Relaxed structures: Ca3Bi on amorphous HfO2

The learned potential PET-MAD made the oxide and the electrode by melting and quenching. DFT then relaxed the atoms toward forces of 0.1 eV/Å.

A periodic stack of oxide and electrode (Bi7Ca22Hf42O84), relaxed in r2SCAN:
155
Lattice="10.5 0 0 0 10.5 0 0 0 25.5877" pbc="T T T"
O 9.915 0.185 0.122
O 3.184 4.308 0.23
O 9.618 7.733 0.31
O 0.79 2.275 0.414
Hf 1.685 0.342 0.497
O 8.02 5.67 0.488
O 7.425 9.229 0.5
O 3.401 1.2 0.578
Hf 7.88 3.597 0.597
Hf 4.729 5.632 0.556
O 3.31 7.138 0.589
Hf 1.172 4.262 0.867
Hf 1.171 7.541 0.968
O 6.084 1.576 1.152
Hf 4.185 2.789 1.404
O 5.817 7.152 1.487
Hf 7.834 7.481 1.513
O 2.441 9.18 1.825
Hf 4.446 8.614 1.956
Hf 9.777 1.666 2.105
O 1.151 5.945 2.258
O 2.405 3.296 2.364
O 10.345 3.688 2.353
O 4.935 4.633 2.366
O 1.029 0.649 2.463
O 7.891 2.983 2.533
O 0.127 8.295 2.648
O 8.392 0.387 2.966
O 5.353 10.069 2.995
Hf 6.534 1.393 3.143
O 4.633 2.223 3.324
O 8.479 5.869 3.347
O 7.554 8.223 3.346
Hf 1.575 9.595 3.718
O 4.007 8.001 3.847
Hf 10.439 6.675 3.912
Hf 1.325 3.524 4.035
O 10.01 2.276 4.264
Hf 4.768 4.062 4.338
Hf 8.644 3.861 4.387
Hf 8.446 9.618 4.631
O 6.628 3.102 4.651
O 2.901 4.805 4.662
O 0.026 4.856 4.806
O 1.545 7.669 4.832
O 0.016 10.113 4.815
Hf 7.279 6.738 4.931
O 3.014 10.356 4.946
O 6.75 0.449 4.989
O 5.359 5.914 4.993
Hf 4.985 9.535 5.116
O 9.263 7.718 5.245
Hf 3.32 6.756 5.424
O 1.674 2.275 5.551
O 6.764 8.532 5.778
O 8.041 5.194 5.858
Hf 10.135 1.344 6.211
O 8.519 2.622 6.252
O 4.526 2.934 6.293
Hf 6.338 1.959 6.461
O 4.141 8.224 6.5
Hf 2.986 1.222 6.61
O 8.872 10.271 6.6
O 4.93 0.401 6.675
Ca 0.307 8.651 6.816
O 1.301 0.273 7.284
Ca 9 4.362 7.749
Ca 7.377 9.306 7.933
Bi 1.742 5.916 7.978
Ca 4.198 3.94 8.508
Ca 3.76 8.223 8.74
Ca 0.845 1.166 9.376
Ca 7.446 1.876 10.071
Ca 6.896 5.711 10.679
Ca 1.432 5.808 11.193
Ca 3.874 1.209 11.444
Ca 9.163 8.89 11.439
Bi 1.958 9.126 11.505
Bi 9.38 3.828 11.782
Bi 4.353 4.39 12.34
Bi 6.497 10.246 12.397
Ca 4.561 7.653 13.146
Ca 6.81 2.583 13.802
Ca 8.774 5.999 14.056
Ca 1.161 8.629 14.63
Ca 2.004 4.761 14.927
Ca 7.673 9.366 15.254
Bi 6.923 6.605 16.846
Bi 6.989 1.35 17.067
Ca 4.996 3.868 17.163
Ca 10.077 6.645 17.477
Ca 3.973 7.836 17.787
Ca 9.902 2.106 18.47
O 1.865 7.107 18.599
O 1.059 0.416 18.662
O 4.18 5.488 18.709
O 4.247 2.411 18.831
Hf 2.234 5.074 18.802
Hf 1.12 8.962 19.175
Ca 7.699 9.271 19.163
O 1.564 3.101 19.33
O 9.786 7.891 19.365
Hf 2.63 1.344 19.553
O 3.119 9.663 19.622
Hf 5.9 6.044 19.66
O 5.398 8.076 19.776
Hf 5.902 2.054 19.898
O 6.579 4.027 19.912
O 8.848 0.89 20.026
O 9.639 3.941 20.081
O 6.335 0.088 20.614
O 1.893 5.135 20.873
O 7.57 6.327 21.018
Hf 4.647 9.529 21.05
O 4.171 1.215 21.094
O 0.789 8.816 21.164
Hf 0.706 3.389 21.31
O 1.644 1.507 21.365
Hf 8.197 4.21 21.397
Hf 9.555 7.535 21.388
O 8.279 8.988 21.442
O 4.854 5.878 21.468
Hf 8.177 0.551 21.774
O 6.981 2.369 21.817
O 9.552 2.787 22.448
Hf 3.153 5.235 22.423
O 9.65 5.625 22.389
O 4.338 3.513 22.716
O 5.248 8.424 22.676
O 3.152 9.791 22.678
Hf 6.377 6.713 22.772
Hf 3.139 1.77 22.887
O 1.905 3.576 22.975
Hf 1.106 9.63 22.993
O 9.76 0.163 23.115
O 2.543 6.977 23.085
O 7.114 4.768 23.168
O 10.232 8.086 23.376
Hf 6.072 3.067 23.597
O 7.283 10.266 23.688
O 4.953 1.325 23.927
O 7.874 7.387 23.903
O 1.558 0.963 24.002
Hf 3.718 8.161 24.126
O 4.95 6.361 24.227
Hf 9.469 6.042 24.44
Hf 9.851 1.987 24.502
Hf 8.833 9.239 24.526
O 7.699 2.205 24.579
O 1.783 8.991 24.913
O 9.662 4.046 25.032
Hf 6.102 0.213 25.231
O 0.854 5.96 25.256
O 5.777 3.857 25.53
O 4.713 9.341 25.557

A periodic stack of oxide and electrode (Bi7Ca22Hf42O84), relaxed in r2SCAN:
155
Lattice="10.5 0 0 0 10.5 0 0 0 25.4141" pbc="T T T"
Hf 5.551 1.333 0.068
Hf 3.171 8.77 0.108
Hf 8.295 9.16 0.227
Hf 5.368 6.496 0.417
O 9.76 7.774 0.607
O 1.811 10.436 0.622
O 4.384 10.413 0.997
O 7.088 0.376 1.136
O 6.733 8.209 1.113
O 1.525 5.091 1.201
O 6.973 5.377 1.19
O 1.632 7.825 1.483
O 10.408 1.936 1.619
O 5.472 2.506 1.634
O 2.728 2.661 1.648
O 4.148 5.162 1.558
O 9.51 4.557 1.687
O 4.291 7.819 1.735
O 9.343 9.92 1.911
Hf 2.646 0.55 2.416
Hf 0.886 3.566 2.437
Hf 8.458 1.192 2.481
Hf 2.789 6.484 2.628
Hf 5.82 9.37 2.566
Hf 10.345 8.311 2.678
Hf 4.487 3.609 2.899
Hf 7.78 5.24 3.041
O 7.975 3.101 3.233
O 8.709 7.106 3.177
O 1.308 9.762 3.28
O 4.097 10.113 3.508
O 2.634 4.43 3.582
O 7.186 0.1 3.663
O 5.809 4.924 3.681
O 0.913 6.666 3.729
O 1.812 1.676 3.904
O 9.513 1.277 4.321
O 3.628 7.135 4.293
O 6.008 8.28 4.268
O 0.334 3.744 4.434
O 9.583 9.158 4.595
O 4.331 2.596 4.662
O 8.805 5.173 4.972
Hf 0.734 0.154 5.086
Hf 8.919 3.129 5.105
Hf 8.23 7.3 5.216
Hf 5.521 6.171 5.327
Hf 4.026 8.942 5.271
Hf 2.402 3.09 5.429
Hf 0.455 5.651 5.403
Hf 8.141 10.47 5.508
O 7.385 1.922 5.862
O 2.233 9.598 5.991
O 4.883 0.156 6.317
O 2.052 4.914 6.34
O 1.319 1.699 6.425
Hf 5.398 2.145 6.386
O 9.931 6.966 6.456
O 5.656 4.534 6.581
O 7.735 8.885 6.622
O 9.79 0.166 6.721
O 4.66 7.613 6.652
O 3.575 2.742 7.126
Ca 2.927 0.573 7.724
Ca 9.823 8.712 7.842
Ca 7.585 4.791 7.931
Ca 3.77 4.934 7.928
Ca 10.201 2.029 8.032
Ca 6.005 8.645 8.053
Bi 6.106 1.567 9.338
Bi 0.994 10.139 10.368
Bi 4.831 6.878 10.618
Bi 9.652 4.435 10.682
Ca 8.622 1.236 11.246
Ca 1.653 2.632 11.511
Ca 4.19 10.156 11.528
Ca 6.115 4.066 11.604
Ca 1.724 6.969 11.605
Ca 5.859 7.646 13.903
Ca 9.585 3.932 13.998
Ca 0.034 10.3 14.311
Bi 2.688 8.34 14.443
Ca 6.607 1.367 14.507
Ca 3.421 3.587 14.821
Bi 6.558 4.708 14.883
Bi 7.791 9.354 15.843
Ca 3.801 10.284 16.832
Ca 3.141 6.711 17.392
Ca 8.476 6.815 17.699
Ca 5.843 3.64 17.792
Ca 8.85 1.129 17.985
O 1.964 0.478 18.091
Ca 0.815 3.846 18.065
O 0.025 7.826 18.536
O 3.14 8.61 18.559
O 9.651 5.199 18.953
O 4.694 0.092 19.125
O 1.887 5.756 19.135
Hf 1.256 9.343 19.1
O 7.381 0.236 19.239
O 7.282 2.792 19.336
Hf 3.173 1.474 19.482
O 10.029 2.475 19.498
O 2.313 3.204 19.526
O 6.731 7.969 19.504
O 4.494 6.605 19.556
O 9.953 10.246 19.661
Hf 4.799 8.728 19.848
Hf 3.46 4.765 19.96
Hf 0.273 6.531 20.11
Hf 8.63 3.988 20.225
Hf 6.064 1.433 20.316
Hf 6.256 6.138 20.437
Hf 8.136 9.405 20.46
O 1.87 0.17 20.735
O 1.313 8.13 20.907
Hf 10.485 1.278 21.052
O 9.011 7.543 21.064
O 6.226 9.906 21.27
O 4.082 1.56 21.376
O 4.907 4.754 21.452
O 10.216 5.222 21.626
O 7.509 4.953 21.717
O 3.997 8.644 21.684
O 8.841 0.242 21.898
O 1.418 2.632 21.963
O 9.292 2.753 21.987
O 6.614 2.35 22.131
O 6.44 7.294 22.116
Hf 2.148 9.179 22.419
Hf 8.339 6.625 22.813
Hf 2.941 1.596 23.008
Hf 0.355 3.935 23.087
Hf 5.911 4.1 23.11
Hf 5.728 9.02 23.052
O 1.126 0.358 23.222
Hf 8.132 1.578 23.351
O 3.624 10.216 23.66
O 7.876 8.331 23.82
O 6.52 0.216 23.967
O 1.739 5.148 23.969
O 7.108 5.509 24.107
O 1.721 8.101 24.075
O 4.351 2.569 24.16
O 9.675 5.646 24.248
O 4.67 5.073 24.449
O 1.741 2.647 24.524
O 9.628 2.913 24.454
O 4.809 7.989 24.524
O 9.191 0.332 24.698
O 7.056 2.891 24.695
Hf 0.46 1.157 25.177
Hf 3.028 4.242 25.306
Hf 0.896 6.628 25.273
Hf 8.389 4.449 25.405
